Relaxed structures: Fd-3m LaRu2(110) on Fd-3m Si(110)

1 cell of LaRu2(110) on 2 of Si(110), with [1-10] along [001]; the film is strained by +0.3% and +0.3% in the plane and −0.4% along its normal. The learned potential PET-MAD placed the film on the substrate, for up to three pairs of terminations. DFT then relaxed up to 6 Å on each side of the interface, with the rest of the substrate held and the rest of the film rigid, and the same atoms of each slab alone.

The interface (4 H, 10 La, 20 Ru and 48 Si atoms), relaxed in r2SCAN+rVV10:
82
Lattice="0 5.431 0 -7.6806 0 0 0 0 50.4" pbc="T T F"
H -7.673 2.223 7.157
H -3.832 2.223 7.157
H -5.749 4.58 7.157
H -1.909 4.58 7.157
Si -5.753 0.02 8.373
Si -1.913 0.02 8.373
Si -7.672 1.355 8.374
Si -3.832 1.355 8.374
Si -7.675 2.723 10.273
Si -3.835 2.723 10.273
Si -5.754 4.077 10.272
Si -1.914 4.077 10.272
Si -5.758 0.004 12.187
Si -1.918 0.004 12.187
Si -7.677 1.359 12.186
Si -3.836 1.359 12.186
Si -3.84 2.716 14.1
Si 0 2.716 14.1
Si -5.76 4.073 14.1
Si -1.92 4.073 14.1
Si -5.76 0 16.021
Si -1.92 0 16.021
Si -3.84 1.358 16.021
Si 0 1.358 16.021
Si -3.84 2.716 17.941
Si 0 2.716 17.941
Si -5.76 4.073 17.941
Si -1.92 4.073 17.941
Si -5.76 0 19.861
Si -1.92 0 19.861
Si -3.84 1.358 19.861
Si 0 1.358 19.861
Si -3.84 2.716 21.781
Si 0 2.716 21.781
Si -5.76 4.073 21.781
Si -1.92 4.073 21.781
Si -5.76 0 23.701
Si -1.92 0 23.701
Si -3.84 1.358 23.701
Si 0 1.358 23.701
Si -0.016 2.723 25.641
Si -5.732 4.01 25.568
Si -1.934 4.103 25.62
Si -3.812 2.676 25.672
Si -5.72 5.415 27.406
Si -7.666 1.321 27.544
Si -2.005 0.031 27.555
Si -3.893 1.494 27.739
Si -2.331 3.829 29.203
Si -6.561 2.049 29.501
Si -5.51 4.502 29.557
Ru -4.219 2.545 29.902
Si -0.543 4.654 30.646
Ru -6.248 0.596 31.241
Ru -6.399 3.331 31.474
La -1.506 1.967 31.571
La -3.499 4.825 31.918
Ru -4.631 2.031 32.815
Ru -0.561 4.712 33.021
La -7.38 1.987 34.29
Ru -2.595 3.269 34.339
Ru -2.592 0.729 34.358
La -5.541 4.713 34.392
Ru -4.659 1.995 35.508
Ru -0.859 4.682 35.575
Ru -6.558 0.62 36.983
La -1.792 1.957 37.01
Ru -6.578 3.331 37.002
La -3.71 4.669 37.013
Ru -4.649 1.965 38.232
Ru -0.781 4.68 38.281
La -7.553 1.964 39.602
La -5.57 4.685 39.639
Ru -2.795 0.601 39.815
Ru -2.784 3.347 39.815
Ru -0.933 4.682 40.891
Ru -4.544 1.972 40.98
Ru -6.732 0.481 42.24
Ru -6.734 3.464 42.239
La -1.488 1.974 42.587
La -3.938 4.692 42.689
Ru -5.111 1.97 43.307

The strained slab of Fd-3m LaRu2(110) alone (10 La and 20 Ru atoms), relaxed in r2SCAN+rVV10:
30
Lattice="0 5.431 0 -7.6806 0 0 0 0 25.92" pbc="T T F"
Ru -4.966 1.874 6.618
La -1.254 1.857 7.297
La -3.661 4.58 7.332
Ru -6.471 0.372 7.753
Ru -6.473 3.373 7.754
Ru -0.811 4.567 8.843
Ru -4.249 1.862 8.897
Ru -2.614 0.466 10.073
Ru -2.607 3.274 10.082
La -7.4 1.857 10.369
La -5.454 4.574 10.397
Ru -4.409 1.861 11.645
Ru -0.758 4.571 11.623
Ru -6.394 0.524 12.985
La -1.628 1.861 13.011
Ru -6.414 3.235 13.004
La -3.547 4.573 13.015
Ru -4.486 1.869 14.234
Ru -0.618 4.584 14.283
La -7.39 1.868 15.604
La -5.406 4.59 15.641
Ru -2.632 0.505 15.817
Ru -2.621 3.252 15.817
Ru -0.77 4.586 16.893
Ru -4.38 1.876 16.982
Ru -6.568 0.385 18.242
Ru -6.57 3.368 18.241
La -1.324 1.878 18.588
La -3.775 4.597 18.691
Ru -4.947 1.874 19.308

The interface (4 H, 10 La, 20 Ru and 48 Si atoms), relaxed in r2SCAN+rVV10:
82
Lattice="0 5.431 0 -7.6806 0 0 0 0 50.4" pbc="T T F"
H -7.673 2.223 7.242
H -3.832 2.223 7.242
H -5.749 4.58 7.242
H -1.909 4.58 7.242
Si -5.753 0.02 8.458
Si -1.913 0.02 8.458
Si -7.672 1.355 8.459
Si -3.832 1.355 8.459
Si -7.675 2.723 10.358
Si -3.835 2.723 10.358
Si -5.754 4.077 10.357
Si -1.914 4.077 10.357
Si -5.758 0.004 12.272
Si -1.918 0.004 12.272
Si -7.677 1.359 12.271
Si -3.836 1.359 12.271
Si -3.84 2.716 14.185
Si 0 2.716 14.185
Si -5.76 4.073 14.185
Si -1.92 4.073 14.185
Si -5.76 0 16.105
Si -1.92 0 16.105
Si -3.84 1.358 16.105
Si 0 1.358 16.105
Si -3.84 2.716 18.026
Si 0 2.716 18.026
Si -5.76 4.073 18.026
Si -1.92 4.073 18.026
Si -5.76 0 19.946
Si -1.92 0 19.946
Si -3.84 1.358 19.946
Si 0 1.358 19.946
Si -3.84 2.716 21.866
Si 0 2.716 21.866
Si -5.76 4.073 21.866
Si -1.92 4.073 21.866
Si -5.76 0 23.786
Si -1.92 0 23.786
Si -3.84 1.358 23.786
Si 0 1.358 23.786
Si -1.916 4.007 25.621
Si -7.636 2.691 25.739
Si -3.881 2.749 25.677
Si -5.766 4.124 25.787
Si -1.96 0.019 27.419
Si -3.854 1.429 27.6
Si -0.003 1.294 27.653
Si -5.684 5.403 27.819
Si -2.133 4.242 29.375
Si -0.729 2.301 29.643
Si -3.993 2.356 29.804
Si -4.508 4.748 29.962
Ru -6.228 3.197 30.599
Ru -2.587 0.65 30.811
La -7.262 0.386 31.737
Ru -4.654 1.823 32.111
La -1.808 3.235 32.241
Ru -4.551 4.704 32.33
Ru -6.46 3.123 33.256
Ru -2.526 0.457 33.391
Ru -0.485 1.889 34.71
Ru -0.673 4.679 34.737
La -5.508 0.438 34.915
La -3.572 3.119 34.934
Ru -2.599 0.466 36.11
Ru -6.516 3.203 36.147
La -7.441 0.473 37.547
Ru -4.547 1.847 37.539
Ru -4.527 4.567 37.52
La -1.679 3.185 37.55
Ru -2.591 0.459 38.829
Ru -6.505 3.185 38.805
La -5.56 0.445 40.077
La -3.575 3.172 40.077
Ru -0.686 1.91 40.432
Ru -0.704 4.466 40.398
Ru -2.579 0.461 41.398
Ru -6.374 3.122 41.554
Ru -4.485 4.612 42.637
Ru -4.472 1.811 42.662
La -7.104 0.347 42.98
La -2.229 3.163 43.174

The strained slab of Fd-3m LaRu2(110) alone (10 La and 20 Ru atoms), relaxed in r2SCAN+rVV10:
30
Lattice="0 5.431 0 -7.6806 0 0 0 0 25.6" pbc="T T F"
Ru -5.621 3.263 6.692
Ru -1.86 0.54 6.824
La -7.167 0.541 7.254
La -1.643 3.256 7.326
Ru -4.236 1.72 7.819
Ru -4.224 4.788 7.813
Ru -6.401 3.261 8.935
Ru -2.173 0.532 9.349
Ru -0.556 2.025 10.332
Ru -0.539 4.449 10.309
La -5.492 0.542 10.484
La -3.521 3.245 10.501
Ru -2.569 0.505 11.803
Ru -6.485 3.241 11.841
La -7.411 0.512 13.241
Ru -4.516 1.887 13.233
La -1.649 3.224 13.244
Ru -4.496 4.606 13.214
Ru -2.56 0.498 14.522
Ru -6.475 3.224 14.499
La -5.529 0.484 15.771
La -3.545 3.211 15.771
Ru -0.655 1.949 16.126
Ru -0.673 4.505 16.092
Ru -2.549 0.5 17.091
Ru -6.343 3.161 17.248
Ru -4.455 4.651 18.331
Ru -4.441 1.85 18.356
La -7.073 0.386 18.674
La -2.199 3.202 18.868

The interface (4 H, 10 La, 20 Ru and 48 Si atoms), relaxed in r2SCAN+rVV10:
82
Lattice="0 5.431 0 -7.6806 0 0 0 0 50.4" pbc="T T F"
H -7.673 2.223 7.334
H -3.832 2.223 7.334
H -5.749 4.58 7.334
H -1.909 4.58 7.334
Si -5.753 0.02 8.549
Si -1.913 0.02 8.549
Si -7.672 1.355 8.55
Si -3.832 1.355 8.55
Si -7.675 2.723 10.45
Si -3.835 2.723 10.45
Si -5.754 4.077 10.448
Si -1.914 4.077 10.448
Si -5.758 0.004 12.364
Si -1.918 0.004 12.364
Si -7.677 1.359 12.362
Si -3.836 1.359 12.362
Si -3.84 2.716 14.277
Si 0 2.716 14.277
Si -5.76 4.073 14.277
Si -1.92 4.073 14.277
Si -5.76 0 16.197
Si -1.92 0 16.197
Si -3.84 1.358 16.197
Si 0 1.358 16.197
Si -3.84 2.716 18.117
Si 0 2.716 18.117
Si -5.76 4.073 18.117
Si -1.92 4.073 18.117
Si -5.76 0 20.037
Si -1.92 0 20.037
Si -3.84 1.358 20.037
Si 0 1.358 20.037
Si -3.84 2.716 21.957
Si 0 2.716 21.957
Si -5.76 4.073 21.957
Si -1.92 4.073 21.957
Si -5.76 0 23.878
Si -1.92 0 23.878
Si -3.84 1.358 23.878
Si 0 1.358 23.878
Si -0.049 2.798 25.708
Si -5.713 3.988 25.705
Si -3.788 2.658 25.886
Si -1.965 4.135 25.887
Si -5.739 0.029 27.462
Si -0.028 1.332 27.472
Si -3.879 1.382 27.928
Si -1.88 5.4 27.941
Si -7.358 2.392 29.475
Si -6.035 4.397 29.47
Si -4.977 2.204 30.087
Si -0.735 4.614 30.115
Ru -6.694 0.681 31.033
La -1.949 2.006 31.438
La -3.773 4.807 31.41
Ru -6.702 3.395 31.662
Ru -4.743 2.077 32.611
Ru -1.006 4.742 32.605
Ru -2.89 0.681 34.109
La -7.678 2.004 34.12
Ru -2.89 3.414 34.063
La -5.781 4.81 34.109
Ru -4.742 2.059 35.294
Ru -1.045 4.73 35.313
Ru -6.707 0.69 36.757
La -1.941 2.027 36.783
Ru -6.727 3.402 36.776
La -3.859 4.739 36.787
Ru -0.939 4.736 38.044
Ru -4.856 2.041 38.081
La -0.019 2.03 39.545
La -5.747 4.754 39.546
Ru -2.878 0.68 39.563
Ru -2.867 3.404 39.566
Ru -4.572 2.041 40.76
Ru -1.17 4.754 40.775
Ru -6.708 0.677 42.134
Ru -6.717 3.401 42.129
La -1.727 2.043 42.649
La -4.012 4.761 42.639
Ru -4.915 2.039 43.138
Ru -0.841 4.77 43.147

The strained slab of Fd-3m LaRu2(110) alone (10 La and 20 Ru atoms), relaxed in r2SCAN+rVV10:
30
Lattice="0 5.431 0 -7.6806 0 0 0 0 25.6" pbc="T T F"
La -4.421 4.595 6.678
La -1.541 1.742 6.804
Ru -6.602 3.454 7.32
Ru -6.727 0.831 7.355
Ru -0.957 4.545 8.241
Ru -4.601 1.943 8.421
Ru -2.898 0.56 9.447
Ru -2.856 3.497 9.391
La -0.07 1.969 9.852
La -5.752 4.707 9.887
Ru -4.748 2.038 11.012
Ru -1.076 4.725 11.085
Ru -6.682 0.698 12.433
La -1.917 2.035 12.46
Ru -6.703 3.41 12.452
La -3.835 4.747 12.463
Ru -0.915 4.744 13.72
Ru -4.831 2.049 13.758
Ru -2.854 0.688 15.24
La -7.675 2.038 15.221
Ru -2.842 3.412 15.243
La -5.723 4.763 15.223
Ru -4.548 2.049 16.437
Ru -1.146 4.763 16.452
Ru -6.683 0.685 17.811
Ru -6.693 3.409 17.806
La -1.703 2.051 18.326
La -3.988 4.769 18.316
Ru -4.891 2.048 18.814
Ru -0.817 4.778 18.824
